Relaxed crystal structures

La2W3O12 (C2/c), relaxed in HSE06:
{"group": "C2/c", "cell": {"a": 7.935, "b": 11.904, "c": 11.715, "beta": 109.49}, "sites": [["La", "8f", 0.1816, 0.1272, 0.0952], ["W", "4e", 0, 0.8827, 0.25], ["W", "8f", 0.1528, 0.3524, 0.5441], ["O", "8f", 0.0091, 0.0405, 0.8843], ["O", "8f", 0.07, 0.3025, 0.964], ["O", "8f", 0.1179, 0.2116, 0.4312], ["O", "8f", 0.1381, 0.4609, 0.4421], ["O", "8f", 0.1892, 0.203, 0.7835], ["O", "8f", 0.2214, 0.4157, 0.6896]]}

La4RuW5O24 (P1), relaxed in HSE06:
{"group": "P1", "cell": {"a": 7.113, "b": 7.115, "c": 11.763, "alpha": 100.52, "beta": 100.96, "gamma": 112.83}, "sites": [["La", "1a", 0.0544, 0.3088, 0.0952], ["La", "1a", 0.6924, 0.9517, 0.4066], ["La", "1a", 0.9408, 0.69, 0.9018], ["La", "1a", 0.3066, 0.0558, 0.5977], ["W", "1a", 0.1152, 0.8836, 0.2519], ["W", "1a", 0.8806, 0.114, 0.7498], ["Ru", "1a", 0.809, 0.5105, 0.5494], ["W", "1a", 0.492, 0.2004, 0.9556], ["W", "1a", 0.1932, 0.486, 0.45], ["W", "1a", 0.5045, 0.8017, 0.0462], ["O", "1a", 0.9671, 0.0483, 0.8849], ["O", "1a", 0.9518, 0.0349, 0.6156], ["O", "1a", 0.0299, 0.9492, 0.1169], ["O", "1a", 0.0424, 0.9663, 0.3843], ["O", "1a", 0.7667, 0.3731, 0.9647], ["O", "1a", 0.6526, 0.2429, 0.5511], ["O", "1a", 0.2293, 0.631, 0.038], ["O", "1a", 0.3608, 0.7666, 0.4647], ["O", "1a", 0.8998, 0.3357, 0.4162], ["O", "1a", 0.669, 0.0965, 0.0713], ["O", "1a", 0.0973, 0.6584, 0.5847], ["O", "1a", 0.328, 0.9055, 0.93], ["O", "1a", 0.6869, 0.6007, 0.4471], ["O", "1a", 0.399, 0.3244, 0.0573], ["O", "1a", 0.3118, 0.3884, 0.553], ["O", "1a", 0.5975, 0.6771, 0.9449], ["O", "1a", 0.9851, 0.3906, 0.7875], ["O", "1a", 0.6033, 0.0094, 0.7168], ["O", "1a", 0.016, 0.6075, 0.219], ["O", "1a", 0.3935, 0.9947, 0.2903], ["O", "1a", 0.7962, 0.6491, 0.6889], ["O", "1a", 0.3599, 0.1966, 0.8102], ["O", "1a", 0.2089, 0.3634, 0.3089], ["O", "1a", 0.6351, 0.8067, 0.1921]]}

PbLa3W6O24 (P1), relaxed in HSE06:
{"group": "P1", "cell": {"a": 7.889, "b": 11.911, "c": 11.592, "alpha": 89.98, "beta": 109.27, "gamma": 90.33}, "sites": [["Pb", "1a", 0.1578, 0.1313, 0.0894], ["Pb", "1a", 0.6868, 0.3716, 0.5966], ["La", "1a", 0.8211, 0.1264, 0.406], ["La", "1a", 0.8194, 0.8724, 0.9078], ["La", "1a", 0.1878, 0.876, 0.5953], ["La", "1a", 0.6802, 0.6268, 0.0964], ["La", "1a", 0.3263, 0.6283, 0.4023], ["La", "1a", 0.3093, 0.374, 0.9008], ["W", "1a", 0.0157, 0.8915, 0.2476], ["W", "1a", 0.01, 0.1122, 0.7543], ["W", "1a", 0.492, 0.3686, 0.245], ["W", "1a", 0.4955, 0.6244, 0.7501], ["W", "1a", 0.1528, 0.3516, 0.5349], ["W", "1a", 0.8474, 0.3431, 0.9753], ["W", "1a", 0.8594, 0.6511, 0.4588], ["W", "1a", 0.1443, 0.6432, 0.0365], ["W", "1a", 0.6642, 0.854, 0.5505], ["W", "1a", 0.343, 0.8505, 0.9529], ["W", "1a", 0.3302, 0.1513, 0.4277], ["W", "1a", 0.6361, 0.1381, 0.0557], ["O", "1a", 0.0238, 0.0491, 0.9025], ["O", "1a", 1.0045, 0.0393, 0.6168], ["O", "1a", -0.0008, 0.966, 0.1068], ["O", "1a", 0.0133, 0.9615, 0.3845], ["O", "1a", 0.5113, 0.5396, 0.8825], ["O", "1a", 0.4762, 0.5501, 0.6133], ["O", "1a", 0.4734, 0.4517, 0.1126], ["O", "1a", 0.5154, 0.4554, 0.3741], ["O", "1a", 0.0755, 0.2904, 0.9808], ["O", "1a", 0.9317, 0.2994, 0.5272], ["O", "1a", 0.9195, 0.6911, 0.0263], ["O", "1a", 0.083, 0.7018, 0.4648], ["O", "1a", 0.5681, 0.8028, 0.9609], ["O", "1a", 0.4417, 0.8057, 0.5449], ["O", "1a", 0.4015, 0.1777, 0.0445], ["O", "1a", 0.5514, 0.1983, 0.4345], ["O", "1a", 0.1044, 0.2158, 0.4035], ["O", "1a", 0.8816, 0.1956, 0.0755], ["O", "1a", 0.894, 0.7905, 0.5738], ["O", "1a", 0.1118, 0.785, 0.9269], ["O", "1a", 0.6274, 0.713, 0.4377], ["O", "1a", 0.3766, 0.7044, 0.0603], ["O", "1a", 0.3708, 0.2774, 0.5549], ["O", "1a", 0.6142, 0.286, 0.9641], ["O", "1a", 0.143, 0.4622, 0.4349], ["O", "1a", 0.8665, 0.456, 0.0731], ["O", "1a", 0.881, 0.5421, 0.5601], ["O", "1a", 0.128, 0.5307, 0.9366], ["O", "1a", 0.6453, 0.9598, 0.4445], ["O", "1a", 0.3606, 0.9499, 0.0635], ["O", "1a", 0.3515, 0.0424, 0.5295], ["O", "1a", 0.6243, 0.0397, 0.9445], ["O", "1a", 0.1907, 0.2052, 0.7836], ["O", "1a", 0.8165, 0.1914, 0.7123], ["O", "1a", 0.8297, 0.802, 0.2081], ["O", "1a", 0.2049, 0.8061, 0.2835], ["O", "1a", 0.6892, 0.7076, 0.7783], ["O", "1a", 0.3081, 0.7112, 0.7277], ["O", "1a", 0.2933, 0.2889, 0.2201], ["O", "1a", 0.6785, 0.2814, 0.2581], ["O", "1a", 0.2249, 0.4112, 0.6838], ["O", "1a", 0.7805, 0.3973, 0.8281], ["O", "1a", 0.7861, 0.591, 0.31], ["O", "1a", 0.2099, 0.5868, 0.1855], ["O", "1a", 0.7391, 0.9239, 0.6956], ["O", "1a", 0.2713, 0.9258, 0.8117], ["O", "1a", 0.2534, 0.0775, 0.2761], ["O", "1a", 0.7181, 0.0637, 0.1938]]}

La4W5ReO24 (P1), relaxed in HSE06:
{"group": "P1", "cell": {"a": 7.946, "b": 11.897, "c": 11.713, "alpha": 90.21, "beta": 109.57, "gamma": 89.8}, "sites": [["La", "1a", 0.1816, 0.1272, 0.0952], ["La", "1a", 0.6861, 0.372, 0.5975], ["La", "1a", 0.819, 0.1254, 0.4066], ["La", "1a", 0.8169, 0.8713, 0.9065], ["La", "1a", 0.1819, 0.872, 0.5963], ["La", "1a", 0.6793, 0.6274, 0.0946], ["La", "1a", 0.3238, 0.6313, 0.4052], ["La", "1a", 0.3155, 0.3708, 0.8993], ["Re", "1a", 0.0003, 0.8848, 0.2508], ["Re", "1a", 0.149, 0.3492, 0.5352], ["W", "1a", -0.002, 0.1138, 0.7523], ["W", "1a", 0.4993, 0.3825, 0.2504], ["W", "1a", 0.4993, 0.6163, 0.7497], ["W", "1a", 0.8468, 0.3518, 0.9562], ["W", "1a", 0.8493, 0.6482, 0.4567], ["W", "1a", 0.1514, 0.6475, 0.0442], ["W", "1a", 0.6548, 0.8523, 0.5464], ["W", "1a", 0.345, 0.8514, 0.9561], ["W", "1a", 0.351, 0.1466, 0.4583], ["W", "1a", 0.6537, 0.1475, 0.0453], ["O", "1a", 0.0053, 0.0372, 0.8863], ["O", "1a", 0.9897, 0.0386, 0.6165], ["O", "1a", 0.9966, 0.9529, 0.1135], ["O", "1a", 0.0045, 0.9526, 0.3892], ["O", "1a", 0.5073, 0.5395, 0.8835], ["O", "1a", 0.4883, 0.5395, 0.6147], ["O", "1a", 0.4911, 0.4594, 0.1168], ["O", "1a", 0.5078, 0.461, 0.384], ["O", "1a", 0.0698, 0.3028, 0.965], ["O", "1a", 0.9322, 0.2981, 0.5422], ["O", "1a", 0.9282, 0.6964, 0.0365], ["O", "1a", 0.0725, 0.6962, 0.4646], ["O", "1a", 0.5658, 0.8004, 0.9619], ["O", "1a", 0.434, 0.8015, 0.54], ["O", "1a", 0.4324, 0.1978, 0.0389], ["O", "1a", 0.5735, 0.1944, 0.4677], ["O", "1a", 0.1169, 0.2118, 0.4318], ["O", "1a", 0.883, 0.2109, 0.069], ["O", "1a", 0.8838, 0.7872, 0.5707], ["O", "1a", 0.1162, 0.7867, 0.9313], ["O", "1a", 0.6195, 0.7127, 0.4314], ["O", "1a", 0.3808, 0.7113, 0.0696], ["O", "1a", 0.3816, 0.2872, 0.5685], ["O", "1a", 0.6182, 0.2871, 0.9312], ["O", "1a", 0.1312, 0.4606, 0.4413], ["O", "1a", 0.8603, 0.4602, 0.0587], ["O", "1a", 0.8615, 0.5382, 0.5562], ["O", "1a", 0.138, 0.5376, 0.9439], ["O", "1a", 0.6371, 0.9603, 0.4439], ["O", "1a", 0.3615, 0.9601, 0.0586], ["O", "1a", 0.3616, 0.038, 0.559], ["O", "1a", 0.6376, 0.0376, 0.9441], ["O", "1a", 0.1906, 0.1955, 0.791], ["O", "1a", 0.8114, 0.2021, 0.7207], ["O", "1a", 0.8011, 0.8089, 0.2097], ["O", "1a", 0.2013, 0.8097, 0.2917], ["O", "1a", 0.6886, 0.7016, 0.783], ["O", "1a", 0.3097, 0.7019, 0.7167], ["O", "1a", 0.3107, 0.2967, 0.2182], ["O", "1a", 0.6897, 0.2972, 0.2872], ["O", "1a", 0.2161, 0.4049, 0.6878], ["O", "1a", 0.7777, 0.4163, 0.811], ["O", "1a", 0.7803, 0.5882, 0.3093], ["O", "1a", 0.22, 0.588, 0.1918], ["O", "1a", 0.7242, 0.9166, 0.6915], ["O", "1a", 0.2745, 0.9154, 0.811], ["O", "1a", 0.2757, 0.0857, 0.3115], ["O", "1a", 0.7257, 0.0849, 0.1912]]}

La4W5ReO24 (P1), no spin, relaxed in HSE06:
{"group": "P1", "cell": {"a": 7.933, "b": 11.997, "c": 11.709, "alpha": 90.32, "beta": 109.5, "gamma": 89.85}, "sites": [["La", "1a", 0.1816, 0.1272, 0.0952], ["La", "1a", 0.6845, 0.3594, 0.5984], ["La", "1a", 0.8167, 0.1282, 0.4109], ["La", "1a", 0.8052, 0.8618, 0.901], ["La", "1a", 0.1808, 0.864, 0.6021], ["La", "1a", 0.6705, 0.613, 0.0911], ["La", "1a", 0.3187, 0.6158, 0.4103], ["La", "1a", 0.3023, 0.3627, 0.8869], ["Re", "1a", -0.0044, 0.8776, 0.2514], ["Re", "1a", 0.1404, 0.3433, 0.5276], ["W", "1a", -0.011, 0.1021, 0.7542], ["W", "1a", 0.4932, 0.377, 0.2492], ["W", "1a", 0.4925, 0.6053, 0.7491], ["W", "1a", 0.8396, 0.3434, 0.9557], ["W", "1a", 0.8444, 0.6421, 0.4557], ["W", "1a", 0.1436, 0.6406, 0.0462], ["W", "1a", 0.6444, 0.844, 0.5412], ["W", "1a", 0.3426, 0.8429, 0.9627], ["W", "1a", 0.3452, 0.1392, 0.4587], ["W", "1a", 0.6522, 0.1394, 0.0476], ["O", "1a", -0.0045, 0.0236, 0.8868], ["O", "1a", 0.9832, 0.0272, 0.6184], ["O", "1a", 0.984, 0.9529, 0.123], ["O", "1a", 0.0094, 0.9527, 0.3813], ["O", "1a", 0.5004, 0.5323, 0.8846], ["O", "1a", 0.4865, 0.5313, 0.614], ["O", "1a", 0.485, 0.4545, 0.1169], ["O", "1a", 0.5041, 0.4541, 0.3836], ["O", "1a", 0.063, 0.2961, 0.9642], ["O", "1a", 0.9227, 0.2869, 0.5477], ["O", "1a", 0.9208, 0.691, 0.0396], ["O", "1a", 0.0662, 0.6939, 0.4615], ["O", "1a", 0.567, 0.7946, 0.9719], ["O", "1a", 0.4193, 0.7958, 0.5306], ["O", "1a", 0.4312, 0.1888, 0.0416], ["O", "1a", 0.5704, 0.1838, 0.4688], ["O", "1a", 0.1105, 0.2033, 0.4293], ["O", "1a", 0.8803, 0.2037, 0.0709], ["O", "1a", 0.8766, 0.7818, 0.5672], ["O", "1a", 0.1107, 0.781, 0.9372], ["O", "1a", 0.6124, 0.7041, 0.4313], ["O", "1a", 0.3752, 0.703, 0.0709], ["O", "1a", 0.3756, 0.2784, 0.5628], ["O", "1a", 0.6142, 0.2765, 0.9312], ["O", "1a", 0.1252, 0.4576, 0.4388], ["O", "1a", 0.852, 0.4515, 0.0584], ["O", "1a", 0.8581, 0.5337, 0.5547], ["O", "1a", 0.1277, 0.5329, 0.9449], ["O", "1a", 0.6322, 0.9515, 0.4409], ["O", "1a", 0.3551, 0.9522, 0.0629], ["O", "1a", 0.3487, 0.0297, 0.5571], ["O", "1a", 0.6377, 0.0286, 0.948], ["O", "1a", 0.1851, 0.1796, 0.798], ["O", "1a", 0.8038, 0.1904, 0.726], ["O", "1a", 0.8095, 0.7967, 0.2199], ["O", "1a", 0.1804, 0.7954, 0.2807], ["O", "1a", 0.6803, 0.692, 0.7845], ["O", "1a", 0.3043, 0.6916, 0.7135], ["O", "1a", 0.303, 0.2927, 0.217], ["O", "1a", 0.6827, 0.2917, 0.2848], ["O", "1a", 0.2078, 0.3924, 0.6917], ["O", "1a", 0.7702, 0.4083, 0.8115], ["O", "1a", 0.7744, 0.5837, 0.3074], ["O", "1a", 0.2131, 0.5818, 0.1939], ["O", "1a", 0.7095, 0.9046, 0.6887], ["O", "1a", 0.2758, 0.9018, 0.8154], ["O", "1a", 0.2707, 0.0813, 0.3088], ["O", "1a", 0.7244, 0.0782, 0.194]]}

La4W6O23Te (P1), relaxed in HSE06:
{"group": "P1", "cell": {"a": 7.224, "b": 7.357, "c": 11.656, "alpha": 101.48, "beta": 100.46, "gamma": 112.76}, "sites": [["La", "1a", 0.0544, 0.3088, 0.0952], ["La", "1a", 0.6976, 0.9465, 0.4073], ["La", "1a", 0.9503, 0.6843, 0.907], ["La", "1a", 0.3032, 0.0322, 0.5967], ["W", "1a", 0.1189, 0.8806, 0.2485], ["W", "1a", 0.8733, 0.1052, 0.753], ["W", "1a", 0.8135, 0.4632, 0.5539], ["W", "1a", 0.4969, 0.192, 0.9539], ["W", "1a", 0.2199, 0.4942, 0.4749], ["W", "1a", 0.508, 0.8002, 0.038], ["O", "1a", 0.9696, 0.0463, 0.887], ["O", "1a", 0.935, 0.0033, 0.6195], ["O", "1a", 0.0512, 0.9653, 0.1192], ["O", "1a", 0.0518, 0.9582, 0.3854], ["O", "1a", 0.7638, 0.3692, 0.9619], ["O", "1a", 0.6337, 0.2065, 0.5522], ["O", "1a", 0.2422, 0.6207, 0.0311], ["O", "1a", 0.3951, 0.7559, 0.4785], ["O", "1a", 0.9526, 0.3008, 0.4883], ["O", "1a", 0.6753, 0.089, 0.0594], ["O", "1a", 0.1056, 0.6575, 0.5748], ["O", "1a", 0.3284, 0.9032, 0.9334], ["Te", "1a", 0.645, 0.4769, 0.3478], ["O", "1a", 0.4051, 0.3153, 0.0564], ["O", "1a", 0.3593, 0.3947, 0.5593], ["O", "1a", 0.6064, 0.6786, 0.9388], ["O", "1a", 0.9778, 0.375, 0.7833], ["O", "1a", 0.6014, 0.0022, 0.7291], ["O", "1a", 0.0061, 0.6119, 0.1988], ["O", "1a", 0.3903, 0.9668, 0.291], ["O", "1a", 0.8112, 0.6225, 0.6884], ["O", "1a", 0.3575, 0.1802, 0.8083], ["O", "1a", 0.1429, 0.3617, 0.3167], ["O", "1a", 0.6454, 0.8227, 0.1864]]}

La4W6O23F (P-1), relaxed in HSE06:
{"group": "P-1", "cell": {"a": 7.931, "b": 11.86, "c": 11.678, "alpha": 90.36, "beta": 109.15, "gamma": 89.26}, "sites": [["La", "2i", 0.9321, 0.8789, 0.5973], ["La", "2i", 0.5587, 0.8778, 0.9032], ["La", "2i", 0.5687, 0.6228, 0.4043], ["La", "2i", 0.9285, 0.625, 0.0953], ["W", "2i", 0.7465, 0.6313, 0.7489], ["W", "2i", 0.7484, 0.8689, 0.2509], ["W", "2i", 0.9061, 0.0788, 0.025], ["W", "2i", 0.5972, 0.1027, 0.4562], ["W", "2i", 0.601, 0.3965, 0.9575], ["W", "2i", 0.9042, 0.3973, 0.5449], ["O", "2i", 0.7593, 0.7908, 0.3846], ["O", "2i", 0.7341, 0.7888, 0.1168], ["O", "2i", 0.7441, 0.7104, 0.6175], ["O", "2i", 0.7595, 0.71, 0.8833], ["O", "2i", 0.8213, 0.052, 0.4653], ["O", "2i", 0.6907, 0.0364, 0.0458], ["O", "2i", 0.6814, 0.4488, 0.5374], ["O", "2i", 0.8253, 0.4423, 0.9675], ["O", "2i", 0.8441, 0.9651, 0.8931], ["O", "2i", 0.6315, 0.9598, 0.5678], ["O", "2i", 0.6313, 0.5402, 0.0652], ["O", "2i", 0.8683, 0.5381, 0.4299], ["O", "2i", 0.914, 0.1945, 0.9378], ["O", "2i", 0.6119, 0.2111, 0.5596], ["O", "2i", 0.6175, 0.2862, 0.0575], ["O", "2i", 0.8902, 0.2891, 0.4414], ["O", "2i", 0.9387, 0.9527, 0.2843], ["O", "2i", 0.5569, 0.9539, 0.2222], ["O", "2i", 0.5553, 0.5484, 0.7161], ["O", "2i", 0.935, 0.5434, 0.7822], ["F", "2i", 0.9505, 0.164, 0.1862], ["O", "2i", 0.5328, 0.169, 0.3126], ["O", "2i", 0.535, 0.335, 0.8109], ["O", "2i", 0.9714, 0.3319, 0.6892]]}

La3ThW6O24 (P-1), relaxed in HSE06:
{"group": "P-1", "cell": {"a": 13.193, "b": 7.177, "c": 12.465, "alpha": 113.29, "beta": 77.24, "gamma": 82.48}, "sites": [["Th", "2i", 0.2259, 0.5922, 0.6067], ["La", "2i", 0.7298, 0.0793, 0.5976], ["La", "2i", 0.8948, 0.5483, 0.9071], ["La", "2i", 0.3858, 0.0545, 0.9053], ["W", "2i", 0.8099, 0.7975, 0.2532], ["W", "2i", 0.3185, 0.3063, 0.2517], ["W", "2i", 0.8983, 0.0925, 0.0378], ["W", "2i", 0.3776, 0.6297, 0.0418], ["W", "2i", 0.5167, 0.183, 0.4574], ["W", "2i", 0.0199, 0.681, 0.4566], ["O", "2i", 0.7921, 0.7406, 0.3838], ["O", "2i", 0.2894, 0.2696, 0.39], ["O", "2i", 0.9114, 0.6083, 0.1185], ["O", "2i", 0.4192, 0.1132, 0.1167], ["O", "2i", 0.6485, 0.2348, 0.4663], ["O", "2i", 0.1543, 0.7158, 0.4652], ["O", "2i", 0.2929, 0.444, 0.0307], ["O", "2i", 0.8022, 0.9178, 0.0569], ["O", "2i", 0.487, 0.3414, 0.9328], ["O", "2i", 0.9858, 0.8138, 0.8975], ["O", "2i", 0.555, 0.0377, 0.5644], ["O", "2i", 0.0522, 0.5395, 0.5694], ["O", "2i", 0.3663, 0.7362, 0.9407], ["O", "2i", 0.8855, 0.2191, 0.9469], ["O", "2i", 0.4157, 0.4031, 0.5635], ["O", "2i", 0.9214, 0.9041, 0.5617], ["O", "2i", 0.849, 0.0342, 0.3002], ["O", "2i", 0.3551, 0.5435, 0.2801], ["O", "2i", 0.6813, 0.8275, 0.2358], ["O", "2i", 0.1991, 0.3217, 0.2139], ["O", "2i", 0.3046, 0.8322, 0.1897], ["O", "2i", 0.8072, 0.3029, 0.2025], ["O", "2i", 0.5204, 0.1769, 0.3136], ["O", "2i", 0.0275, 0.6782, 0.3135]]}

La3ThW6O24 (P1), relaxed in HSE06:
{"group": "P1", "cell": {"a": 7.921, "b": 11.846, "c": 11.62, "alpha": 90.61, "beta": 109.51, "gamma": 89.18}, "sites": [["Th", "1a", 0.0645, 0.1201, 0.3929], ["Th", "1a", 0.5576, 0.8821, 0.9094], ["La", "1a", 0.9422, 0.8783, 0.6116], ["La", "1a", 0.4425, 0.1203, 0.0982], ["La", "1a", 0.5675, 0.6219, 0.4047], ["La", "1a", 0.433, 0.3775, 0.5952], ["La", "1a", 0.9291, 0.6266, 0.0945], ["La", "1a", 0.0678, 0.3736, 0.9057], ["W", "1a", 0.7444, 0.6343, 0.7507], ["W", "1a", 0.2508, 0.3656, 0.2506], ["W", "1a", 0.7461, 0.8678, 0.256], ["W", "1a", 0.2542, 0.1368, 0.7479], ["W", "1a", 0.913, 0.0775, 0.0363], ["W", "1a", 0.0872, 0.9149, 0.9668], ["W", "1a", 0.5982, 0.1051, 0.4528], ["W", "1a", 0.4058, 0.9018, 0.546], ["W", "1a", 0.6, 0.3957, 0.9576], ["W", "1a", 0.3982, 0.6032, 0.0409], ["W", "1a", 0.9072, 0.3965, 0.5427], ["W", "1a", 0.0958, 0.6038, 0.4552], ["O", "1a", 0.7542, 0.7834, 0.3836], ["O", "1a", 0.2448, 0.2102, 0.6106], ["O", "1a", 0.7226, 0.7926, 0.1149], ["O", "1a", 0.2681, 0.2151, 0.8835], ["O", "1a", 0.7379, 0.7104, 0.6166], ["O", "1a", 0.2503, 0.2867, 0.3834], ["O", "1a", 0.7485, 0.7122, 0.886], ["O", "1a", 0.2383, 0.2912, 0.1134], ["O", "1a", 0.8252, 0.0602, 0.4623], ["O", "1a", 0.1841, 0.9563, 0.5386], ["O", "1a", 0.6853, 0.0289, 0.0526], ["O", "1a", 0.3262, 0.9524, 0.9606], ["O", "1a", 0.6839, 0.446, 0.5358], ["O", "1a", 0.3181, 0.5517, 0.4625], ["O", "1a", 0.8231, 0.4435, 0.9669], ["O", "1a", 0.1732, 0.5579, 0.0304], ["O", "1a", 0.8289, 0.9549, 0.9047], ["O", "1a", 0.1669, 0.0366, 0.0982], ["O", "1a", 0.6326, 0.9625, 0.5643], ["O", "1a", 0.3653, 0.0426, 0.4286], ["O", "1a", 0.6307, 0.539, 0.0679], ["O", "1a", 0.3672, 0.4593, 0.9332], ["O", "1a", 0.8687, 0.5376, 0.429], ["O", "1a", 0.1335, 0.4633, 0.5715], ["O", "1a", 0.909, 0.1907, 0.9426], ["O", "1a", 0.0862, 0.8035, 0.0624], ["O", "1a", 0.6143, 0.2105, 0.5603], ["O", "1a", 0.3848, 0.7911, 0.4439], ["O", "1a", 0.6196, 0.2863, 0.0588], ["O", "1a", 0.3885, 0.713, 0.9401], ["O", "1a", 0.8982, 0.2879, 0.4379], ["O", "1a", 0.1127, 0.7122, 0.5599], ["O", "1a", 0.9485, 0.9414, 0.299], ["O", "1a", 0.0598, 0.0589, 0.7148], ["O", "1a", 0.5656, 0.96, 0.2422], ["O", "1a", 0.4436, 0.0468, 0.7829], ["O", "1a", 0.5553, 0.549, 0.7153], ["O", "1a", 0.4424, 0.4485, 0.2862], ["O", "1a", 0.9332, 0.5465, 0.7849], ["O", "1a", 0.0647, 0.4558, 0.2169], ["O", "1a", 0.9651, 0.144, 0.1998], ["O", "1a", 0.0442, 0.8489, 0.8114], ["O", "1a", 0.5274, 0.1781, 0.3124], ["O", "1a", 0.4719, 0.8382, 0.6935], ["O", "1a", 0.5339, 0.3327, 0.8097], ["O", "1a", 0.4614, 0.6649, 0.1885], ["O", "1a", 0.9755, 0.3314, 0.6879], ["O", "1a", 0.0272, 0.6692, 0.31]]}

La3ThW6O24 (P1), no spin, relaxed in HSE06:
{"group": "P1", "cell": {"a": 13.209, "b": 7.172, "c": 12.465, "alpha": 113.3, "beta": 77.54, "gamma": 82.35}, "sites": [["Th", "1a", 0.7749, 0.4044, 0.3921], ["Th", "1a", 0.8931, 0.5537, 0.9092], ["La", "1a", 0.2274, 0.5945, 0.6092], ["La", "1a", 0.1058, 0.4508, 0.0948], ["La", "1a", 0.7297, 0.0797, 0.5971], ["La", "1a", 0.2708, 0.9236, 0.4056], ["La", "1a", 0.3839, 0.0519, 0.9053], ["La", "1a", 0.6111, 0.9489, 0.0968], ["W", "1a", 0.8112, 0.7943, 0.2531], ["W", "1a", 0.1842, 0.2111, 0.7499], ["W", "1a", 0.3184, 0.3056, 0.2522], ["W", "1a", 0.6817, 0.6936, 0.7497], ["W", "1a", 0.8974, 0.0925, 0.0349], ["W", "1a", 0.1018, 0.9047, 0.9644], ["W", "1a", 0.3798, 0.6266, 0.0418], ["W", "1a", 0.6241, 0.3684, 0.9581], ["W", "1a", 0.5207, 0.1823, 0.4545], ["W", "1a", 0.4852, 0.8186, 0.5411], ["W", "1a", 0.0173, 0.6832, 0.4556], ["W", "1a", 0.9776, 0.3278, 0.5472], ["O", "1a", 0.7911, 0.7363, 0.383], ["O", "1a", 0.2058, 0.2545, 0.6156], ["O", "1a", 0.293, 0.2571, 0.385], ["O", "1a", 0.7113, 0.7301, 0.6121], ["O", "1a", 0.9086, 0.6053, 0.1129], ["O", "1a", 0.0782, 0.3978, 0.8852], ["O", "1a", 0.4187, 0.1143, 0.1155], ["O", "1a", 0.5815, 0.8875, 0.883], ["O", "1a", 0.6538, 0.2301, 0.4642], ["O", "1a", 0.3533, 0.7775, 0.5337], ["O", "1a", 0.1493, 0.7217, 0.4621], ["O", "1a", 0.8431, 0.292, 0.539], ["O", "1a", 0.2942, 0.4438, 0.0325], ["O", "1a", 0.7133, 0.5513, 0.9694], ["O", "1a", 0.8024, 0.9079, 0.0502], ["O", "1a", 0.1975, 0.0827, 0.9539], ["O", "1a", 0.4891, 0.3381, 0.9346], ["O", "1a", 0.518, 0.6567, 0.0632], ["O", "1a", 0.9839, 0.803, 0.9006], ["O", "1a", 0.0105, 0.1894, 0.1025], ["O", "1a", 0.5566, 0.0403, 0.5645], ["O", "1a", 0.4507, 0.9606, 0.4303], ["O", "1a", 0.0459, 0.5479, 0.5714], ["O", "1a", 0.9462, 0.4572, 0.4294], ["O", "1a", 0.3676, 0.7324, 0.9408], ["O", "1a", 0.6361, 0.2614, 0.0586], ["O", "1a", 0.8872, 0.2185, 0.9421], ["O", "1a", 0.1098, 0.7869, 0.0611], ["O", "1a", 0.4232, 0.4026, 0.5612], ["O", "1a", 0.5862, 0.5956, 0.4372], ["O", "1a", 0.9189, 0.9072, 0.5606], ["O", "1a", 0.0753, 0.1041, 0.4445], ["O", "1a", 0.8518, 0.0289, 0.2989], ["O", "1a", 0.1475, 0.9744, 0.7072], ["O", "1a", 0.3548, 0.544, 0.2849], ["O", "1a", 0.6439, 0.4584, 0.7233], ["O", "1a", 0.6833, 0.8307, 0.2361], ["O", "1a", 0.3096, 0.1852, 0.7752], ["O", "1a", 0.1971, 0.327, 0.2178], ["O", "1a", 0.8004, 0.6796, 0.7918], ["O", "1a", 0.3099, 0.8289, 0.1894], ["O", "1a", 0.6971, 0.1678, 0.8106], ["O", "1a", 0.8069, 0.2948, 0.1988], ["O", "1a", 0.1915, 0.7009, 0.8104], ["O", "1a", 0.5246, 0.1811, 0.3112], ["O", "1a", 0.4793, 0.8313, 0.687], ["O", "1a", 0.0196, 0.6759, 0.3118], ["O", "1a", 0.9673, 0.3374, 0.695]]}
